Relaxed structures from a DFT study of an N vacancy near the interface of SiO2 on GaN(1-100)

They can include metastable forms and reference structures, such as a clean host or a free molecule. Learned potentials proposed many of the starting structures, and made any amorphous part.

A periodic cell (Ga160H8N159O140Si70, charge +1), relaxed in HSE06:
537
Lattice="12.7344 10.3688 0 -12.7344 10.3688 0 -0.7418 0.9081 25.2844" pbc="T T T"
N -1.844 4.718 0.411
N -1.835 15.083 0.434
Ga -1.859 2.769 0.58
N 4.577 4.846 0.635
Ga 1.396 8.059 0.605
N 10.842 9.882 0.618
N -11.259 10.038 0.557
N 1.465 10.049 0.61
Ga -1.827 13.104 0.605
N 4.572 15.215 0.634
Ga 1.402 18.408 0.604
Ga 1.435 2.832 0.662
N -5.021 4.622 0.699
N 1.399 4.769 0.659
Ga -1.801 7.948 0.653
Ga -4.996 8.028 0.699
Ga 7.737 8.024 0.699
N -1.881 9.901 0.654
Ga 1.403 13.175 0.697
N -5.018 14.986 0.705
N 1.391 15.136 0.682
Ga -1.808 18.294 0.664
Ga -8.181 8.062 0.805
Ga 4.553 8.066 0.807
N -8.127 10.021 0.826
N 4.626 10.021 0.835
Ga -8.13 13.261 0.806
Ga 4.593 13.258 0.81
N -5.039 9.997 0.912
N 7.711 9.998 0.906
Ga -5.001 13.073 0.947
Ga 7.726 13.08 0.941
Ga -0.225 0.35 1.125
N -0.219 2.201 1.542
Ga -3.401 5.378 1.546
Ga -0.251 5.441 1.466
Ga -0.213 10.617 1.504
Ga -0.254 15.801 1.489
Ga 2.974 5.494 1.597
N -3.391 7.322 1.628
N -0.183 7.387 1.588
N -0.221 12.569 1.583
Ga -3.398 15.733 1.551
Ga 2.971 15.854 1.6
N -3.389 17.687 1.633
N -0.182 17.794 1.619
Ga -6.565 5.434 1.652
Ga 6.173 5.434 1.655
N -6.577 7.378 1.688
N 2.921 7.432 1.675
N 6.164 7.378 1.688
Ga -3.387 10.588 1.727
Ga 9.352 10.597 1.725
Ga -9.755 10.668 1.69
Ga 2.988 10.66 1.697
N -3.331 12.534 1.73
N 9.409 12.535 1.718
N -9.756 12.612 1.676
N 2.984 12.613 1.689
N 2.917 17.801 1.676
Ga -6.592 10.643 1.837
Ga 6.152 10.643 1.839
N -6.623 12.581 1.836
N 6.118 12.581 1.835
N -0.229 4.778 3.336
Ga -0.222 2.822 3.406
N -3.381 4.773 3.415
N 2.967 4.808 3.432
Ga -0.202 8.015 3.425
N -0.206 9.979 3.379
Ga -0.223 13.195 3.423
N -3.385 15.151 3.424
N -0.229 15.169 3.359
N 2.972 15.189 3.439
Ga -3.356 2.821 3.519
Ga 2.962 2.854 3.501
Ga -9.793 8.026 3.504
Ga -6.578 8.003 3.526
Ga -3.383 7.978 3.468
Ga 2.943 8.032 3.504
Ga 6.161 8.003 3.527
Ga 9.351 7.971 3.47
N -3.387 9.935 3.528
N 9.404 9.932 3.522
N -9.821 9.987 3.493
N 2.972 9.99 3.502
Ga -3.365 13.194 3.526
Ga 2.971 13.228 3.509
N -6.582 15.175 3.495
N 6.155 15.176 3.493
Ga -0.203 18.36 3.468
N -6.605 9.954 3.609
N 6.168 9.954 3.611
Ga -6.589 13.225 3.61
Ga 6.155 13.226 3.609
Ga -1.786 5.422 4.342
Ga 1.351 5.432 4.337
N -1.755 2.157 4.397
N 1.342 2.183 4.368
Ga -4.963 5.425 4.391
Ga 4.546 5.445 4.402
N -8.2 7.394 4.424
N -4.972 7.37 4.418
N -1.775 7.37 4.384
N 1.356 7.382 4.409
N 4.542 7.391 4.422
N 7.769 7.372 4.422
Ga -11.427 10.598 4.402
Ga -1.773 10.596 4.384
Ga 1.356 10.623 4.375
Ga 11.013 10.569 4.411
N -4.965 12.56 4.447
N -1.774 12.556 4.413
N 1.359 12.582 4.382
N 7.787 12.556 4.443
Ga -4.968 15.793 4.396
Ga -1.791 15.781 4.358
Ga 1.355 15.792 4.351
Ga 4.551 15.815 4.405
N -1.777 17.749 4.402
N 1.357 17.761 4.426
Ga -8.214 10.62 4.461
Ga -4.973 10.599 4.454
Ga 4.549 10.62 4.46
Ga 7.79 10.6 4.458
N -8.208 12.572 4.453
N 4.544 12.576 4.457
Ga -1.788 2.824 6.237
Ga 1.359 2.831 6.22
N -4.97 4.785 6.228
N -1.795 4.778 6.189
N 1.362 4.785 6.182
N 4.557 4.796 6.235
Ga -1.778 8.009 6.232
Ga 1.37 8.019 6.25
N -11.371 9.967 6.232
N -1.784 9.964 6.222
N 1.369 9.975 6.212
N 10.956 9.956 6.243
Ga -1.794 13.197 6.242
Ga 1.364 13.204 6.224
N -4.973 15.155 6.233
N -1.797 15.158 6.205
N 1.365 15.164 6.197
N 4.561 15.167 6.239
Ga -8.188 8.017 6.271
Ga -4.975 8.01 6.259
Ga 4.546 8.018 6.268
Ga 7.759 8.008 6.264
N -8.197 9.968 6.27
N -4.979 9.962 6.273
N 4.55 9.969 6.271
N 7.767 9.961 6.273
Ga -8.185 13.212 6.274
Ga -4.97 13.2 6.273
Ga 4.556 13.211 6.276
Ga 7.77 13.201 6.271
Ga -1.779 18.371 6.26
Ga 1.373 18.381 6.276
Ga -0.216 5.424 7.144
Ga 2.949 5.431 7.136
N -9.788 12.563 7.142
N 2.953 12.566 7.145
Ga 2.955 15.798 7.145
N -0.214 2.186 7.155
Ga -3.375 5.419 7.151
N -6.586 7.378 7.164
N -3.367 7.371 7.151
N -0.199 7.376 7.197
N 2.952 7.383 7.196
N 6.148 7.378 7.165
Ga -9.782 10.611 7.174
Ga -6.586 10.606 7.161
Ga -3.372 10.604 7.157
Ga -0.206 10.604 7.158
Ga 2.95 10.609 7.162
Ga 6.153 10.606 7.162
Ga 9.36 10.606 7.168
N -6.577 12.564 7.16
N -3.38 12.561 7.181
N -0.214 12.562 7.155
N 6.167 12.564 7.16
N 9.362 12.56 7.176
Ga -6.572 15.795 7.153
Ga -3.381 15.786 7.161
Ga -0.216 15.79 7.158
Ga 6.168 15.796 7.153
N -3.371 17.739 7.162
N -0.199 17.744 7.213
N 2.955 17.752 7.206
Ga -0.206 20.972 7.183
Ga -0.223 2.835 8.985
N -3.379 4.782 8.991
N -0.22 4.79 8.984
N 2.953 4.792 8.965
Ga -6.591 8.013 9.007
Ga -3.362 8.013 8.986
Ga 6.142 8.013 9.007
N -9.78 9.967 8.994
N -6.592 9.964 8.979
N -3.381 9.969 8.985
N -0.204 9.962 8.986
N 2.957 9.968 8.987
N 6.148 9.964 8.98
N 9.355 9.969 8.992
Ga -9.776 13.204 8.97
Ga -6.57 13.207 8.992
Ga -3.392 13.199 9.024
Ga -0.223 13.2 8.985
Ga 2.961 13.202 8.972
Ga 6.167 13.207 8.993
Ga 9.346 13.201 9.022
N -6.565 15.16 8.989
N -3.381 15.15 8.998
N -0.22 15.159 8.994
N 2.955 15.161 8.972
N 6.172 15.16 8.989
Ga -3.365 18.381 8.996
N -0.204 20.328 9.002
Ga -0.18 8.014 9.055
Ga 2.955 8.022 9.056
Ga -0.179 18.38 9.072
Ga 2.958 18.39 9.067
N -1.799 2.197 9.938
N 1.369 2.175 9.86
Ga -4.964 5.403 9.934
Ga -1.804 5.411 9.948
Ga 4.556 5.437 9.874
Ga 1.37 5.453 9.906
N -4.968 7.356 9.856
N -1.78 7.365 9.946
N 7.763 7.356 9.86
Ga -11.354 10.578 9.946
Ga -8.182 10.591 9.911
Ga -4.997 10.62 9.871
Ga -1.788 10.605 9.907
Ga 1.379 10.577 9.934
Ga 4.551 10.59 9.906
Ga 7.737 10.621 9.876
Ga 10.945 10.606 9.918
N 1.37 12.544 9.859
N -8.17 12.552 9.863
N -4.996 12.577 9.947
N -1.801 12.566 9.938
N 4.568 12.552 9.863
N 7.743 12.578 9.947
Ga -4.967 15.771 9.938
Ga 1.372 15.819 9.913
Ga 4.56 15.805 9.877
N -8.182 7.387 9.979
N 4.549 7.388 9.975
Ga -1.806 15.777 9.956
N -1.783 17.732 9.955
N 1.4 7.397 10.073
N 1.402 17.765 10.083
Ga 1.376 2.868 11.639
Ga -4.96 8.031 11.642
Ga 7.772 8.031 11.647
Ga 1.376 13.235 11.639
N 1.361 4.83 11.712
N 4.561 4.799 11.673
N 10.948 9.95 11.727
N -8.202 9.955 11.726
N -5.013 9.976 11.667
N -1.785 9.95 11.719
N 4.533 9.955 11.722
N 7.722 9.976 11.671
Ga -8.181 13.211 11.666
Ga 4.555 13.21 11.666
N 1.362 15.198 11.719
N 4.562 15.167 11.676
Ga -1.793 2.846 11.778
N -4.945 4.773 11.793
N -1.827 4.794 11.798
Ga -8.157 8.02 11.848
Ga -1.775 8.003 11.771
Ga 4.575 8.021 11.844
N -11.349 9.928 11.764
N 1.385 9.929 11.754
Ga -5.021 13.198 11.813
Ga -1.793 13.213 11.779
Ga 7.715 13.199 11.813
N -4.948 15.141 11.795
N -1.829 15.161 11.805
Ga -1.777 18.37 11.78
Ga 1.412 8.01 12.014
Ga 1.413 18.377 12.024
N -9.784 12.592 12.515
N 2.95 12.592 12.514
N -0.164 2.144 12.611
N -6.482 7.328 12.604
N 6.249 7.329 12.605
N -3.412 7.42 12.642
Ga -3.409 10.578 12.586
Ga 9.324 10.578 12.594
N -3.397 12.511 12.635
N -0.164 12.511 12.61
N 9.339 12.512 12.637
Ga -6.589 15.741 12.649
Ga 6.148 15.741 12.649
N -3.415 17.787 12.648
Ga -0.212 5.368 12.745
Ga 2.984 5.407 12.652
Ga -6.598 10.541 12.663
Ga -0.202 10.543 12.688
Ga 6.134 10.541 12.663
Ga -9.771 10.612 12.719
Ga 2.961 10.612 12.713
N -6.642 12.504 12.721
N 6.093 12.504 12.72
Ga 2.986 15.775 12.656
Ga -0.203 20.912 12.696
Ga -3.39 5.441 12.807
Ga -0.214 15.733 12.752
Ga -3.395 15.806 12.813
N -0.242 7.321 12.902
N -0.243 17.688 12.908
N 3.101 7.364 13.098
N 3.104 17.733 13.104
H -3.369 12.78 13.618
H 9.367 12.784 13.619
O 2.884 4.441 14.149
Si 0.04 2.762 14.241
O -0.18 4.34 14.243
Si -3.516 8.178 14.248
O -6.637 9.529 14.18
O 6.095 9.529 14.18
O -3.575 9.77 14.18
O 9.158 9.769 14.186
H -9.845 10.275 14.201
H 2.885 10.274 14.194
Si 0.038 13.124 14.242
Si -9.84 13.226 14.158
Si 2.893 13.225 14.157
O -0.187 14.702 14.248
O -6.75 14.771 14.174
O 2.883 14.809 14.153
O 5.986 14.768 14.173
Si -6.358 7.96 14.25
Si 6.372 7.961 14.251
O -0.225 9.61 14.259
Si -6.979 13.202 14.328
Si 5.753 13.2 14.326
Si -3.52 18.545 14.254
O -0.23 19.979 14.266
Si -0.584 8.075 14.509
Si -0.588 18.443 14.514
O -3.265 5.049 14.585
O -3.285 15.409 14.591
O 1.508 2.295 14.775
O -8.462 12.716 14.812
O 1.508 12.661 14.775
O 4.27 12.713 14.809
O -7.52 7.071 14.937
O 5.209 7.072 14.935
Si 3.635 7.479 14.88
O -4.902 7.597 14.882
O 7.827 7.598 14.885
O -2.128 7.755 14.929
Si 3.64 17.848 14.887
O -2.131 18.12 14.934
O -1.084 1.94 15.055
O -1.08 12.292 15.053
O -6.069 12.528 15.442
O 6.656 12.522 15.444
O -9.033 8.912 15.683
O 3.692 8.912 15.675
O 2.85 6.448 15.836
O 0.16 7.389 15.756
O 2.855 16.818 15.845
O 0.159 17.755 15.759
Si -3.38 4.729 16.155
Si -3.383 15.084 16.161
O -4.84 4.148 16.485
O -4.844 14.516 16.519
Si -1.367 2.321 16.595
O -2.352 3.565 16.597
Si -1.371 12.67 16.592
O -2.363 13.908 16.583
Si -5.473 13.082 16.831
Si 7.267 13.089 16.821
O 8.251 11.874 17.141
O -4.493 11.865 17.155
O 0.032 2.749 17.262
O -3.146 5.89 17.253
Si -8.833 9.165 17.289
Si 3.894 9.163 17.281
O 0.024 13.101 17.265
O -3.116 16.241 17.255
Si 0.095 7.585 17.375
O -1.963 11.41 17.404
O 10.78 11.429 17.408
Si 0.098 17.96 17.376
Si 2.785 6.417 17.467
Si 2.785 16.788 17.476
O 0.394 9.159 17.589
O -9.935 10.297 17.645
O 2.787 10.289 17.64
O 0.406 19.534 17.579
O 1.246 6.587 17.925
O 1.245 16.959 17.93
O -9.109 7.713 17.966
O 3.629 7.708 17.957
O -7.45 9.63 18.015
O 5.278 9.635 18
O 3.417 5.1 18.149
O -6.445 13.331 18.078
O 6.315 13.357 18.079
O -1.253 7.278 18.185
Si -3.371 11.463 18.198
Si 9.365 11.465 18.19
O 3.419 15.474 18.161
O -1.252 17.667 18.189
Si -11.291 9.998 18.475
Si 1.438 9.988 18.481
Si -2.624 6.55 18.624
Si -2.615 16.92 18.623
Si 0.437 2.518 18.805
O -3.699 10.044 18.811
O 9.035 10.039 18.787
Si 0.435 12.878 18.808
O -11.921 11.347 19.047
O 1.65 3.47 19.128
O 0.814 11.338 19.057
O 1.651 13.834 19.115
O -3.797 17.896 19.126
O -3.787 7.533 19.15
Si 3.103 4.046 19.345
O -3.307 12.621 19.328
O 9.417 12.612 19.332
Si 3.107 14.399 19.339
O -8.578 13.208 19.413
O 4.159 13.189 19.374
Si -6.997 12.943 19.534
Si 5.741 12.946 19.52
Si -7.105 9.857 19.609
Si 5.629 9.868 19.592
O 1.847 9.015 19.679
O 1.839 19.399 19.682
O -0.778 2.947 19.758
Si -4.175 8.923 19.848
Si 8.552 8.917 19.821
O 6.052 11.405 19.827
O -0.773 13.314 19.766
O -2.311 5.609 19.931
O -6.708 11.4 19.855
O -2.298 15.999 19.942
O 6.941 9.002 20.034
O -5.788 9.003 20.054
Si -2.132 2.405 20.421
Si -2.13 12.778 20.428
O -8.417 9.557 20.534
O 4.316 9.595 20.521
O -6.332 13.798 20.747
O 3.115 4.72 20.804
Si -9.816 8.777 20.831
Si 2.925 8.806 20.841
O 6.377 13.799 20.75
O 3.137 15.043 20.812
O 3.337 7.271 20.945
O 3.3 17.599 20.901
O -1.839 11.3 20.974
O 10.905 11.293 20.96
O -4.574 5.329 21.165
O 5.483 5.827 21.232
O -3.308 9.119 21.22
O 9.424 9.112 21.193
O -4.563 15.713 21.167
O 5.477 16.206 21.233
Si -2.973 5.086 21.319
Si -2.964 15.465 21.326
O -2.637 3.506 21.485
Si 3.887 5.908 21.532
O -2.634 13.886 21.483
Si -6.036 15.167 21.546
Si 6.684 15.167 21.545
Si 3.877 16.261 21.524
O -0.673 9.008 21.785
Si -2.019 9.929 21.799
O -0.678 19.356 21.771
Si -2.02 20.283 21.769
O -10.672 9.136 22.148
O 2.065 9.19 22.144
O -2.397 5.768 22.71
O -2.385 16.141 22.72
Si 0.587 9.313 22.791
Si 0.583 19.654 22.778
O 3.497 5.8 23.113
O -12.409 10.88 23.092
O 0.314 10.895 23.129
O 3.482 16.176 23.106
O -6.019 15.064 23.172
O 6.696 15.063 23.172
O -2.207 10.433 23.318
O 10.521 10.418 23.292
O -4.518 11.057 23.842
O 8.197 11.053 23.804
O -10.078 11.271 23.813
O -7.3 11.08 23.901
O 5.428 11.087 23.902
O 2.629 11.284 23.862
O -4.469 6.624 23.953
O -4.454 16.991 23.973
Si -2.864 6.482 24.094
O -7.109 6.834 24.144
O 5.639 6.831 24.147
Si -2.849 16.837 24.113
O 0.561 8.45 24.154
Si 9.723 11.399 24.245
Si -11.602 11.67 24.206
O 0.538 18.815 24.154
Si -5.839 5.87 24.252
Si -2.984 11.415 24.294
Si 1.095 11.677 24.271
Si -5.827 16.234 24.258
O -2.59 2.572 24.385
O 0.78 2.849 24.358
Si 4.047 6.631 24.37
O -2.291 7.931 24.377
O -2.641 12.978 24.379
O 0.788 13.238 24.38
Si 4.034 16.998 24.368
O -2.272 18.289 24.394
O -9.269 8.104 24.531
O 3.484 8.107 24.528
H -5.697 8.745 24.469
H 7.056 8.748 24.469
Si 6.858 11.552 24.549
Si -8.692 11.682 24.503
Si 4.031 11.685 24.512
Si -5.869 11.549 24.555
O -8.67 13.273 24.551
O 4.094 13.276 24.557
O -5.793 13.12 24.669
O 6.988 13.12 24.665
H 0.69 6.028 24.983
H 0.679 16.373 24.999
